Relaxed structures: Ag3AsO4

In Ag3AsO4, every As atom was replaced by Sb or Bi. Each began in the structure of Ag3AsO4, and the atoms and the lattice relaxed within its symmetry.

Ag3AsO4 (C2/c), relaxed in PBEsol (VASP):
{"group": "C2/c", "cell": {"a": 9.987, "b": 4.963, "c": 10.237, "beta": 115.29}, "sites": [["Ag", "4a", 0, 0, 0], ["Ag", "8f", 0.2332, 0.4444, 0.0906], ["As", "4e", 0, 0.4764, 0.75], ["O", "8f", 0.0912, 0.3231, 0.4002], ["O", "8f", 0.126, 0.2776, 0.7193]]}

Ag3SbO4 (C2/c), relaxed in PBEsol (VASP):
{"group": "C2/c", "cell": {"a": 10.321, "b": 4.937, "c": 10.554, "beta": 114.52}, "sites": [["Ag", "4a", 0, 0, 0], ["Ag", "8f", 0.2296, 0.4484, 0.0894], ["O", "8f", 0.0948, 0.3061, 0.4129], ["O", "8f", 0.139, 0.2543, 0.7214], ["Sb", "4e", 0, 0.4734, 0.75]]}

Ag3SbO4 (C2/c), held on the lattice of Ag3AsO4, relaxed in r2SCAN (VASP):
{"group": "C2/c", "cell": {"a": 10.13, "b": 4.987, "c": 10.312, "beta": 115.38}, "sites": [["Ag", "4a", 0, 0, 0], ["Ag", "8f", 0.2313, 0.4457, 0.0899], ["O", "8f", 0.0978, 0.301, 0.4103], ["O", "8f", 0.1365, 0.2612, 0.7165], ["Sb", "4e", 0, 0.4755, 0.75]]}

Ag3SbO4 (C2/c), held on the lattice of Ag3AsO4, relaxed in PBEsol (VASP):
{"group": "C2/c", "cell": {"a": 9.987, "b": 4.964, "c": 10.236, "beta": 115.29}, "sites": [["Ag", "4a", 0, 0, 0], ["Ag", "8f", 0.2304, 0.4449, 0.0891], ["O", "8f", 0.0988, 0.2989, 0.412], ["O", "8f", 0.14, 0.2538, 0.7147], ["Sb", "4e", 0, 0.4703, 0.75]]}
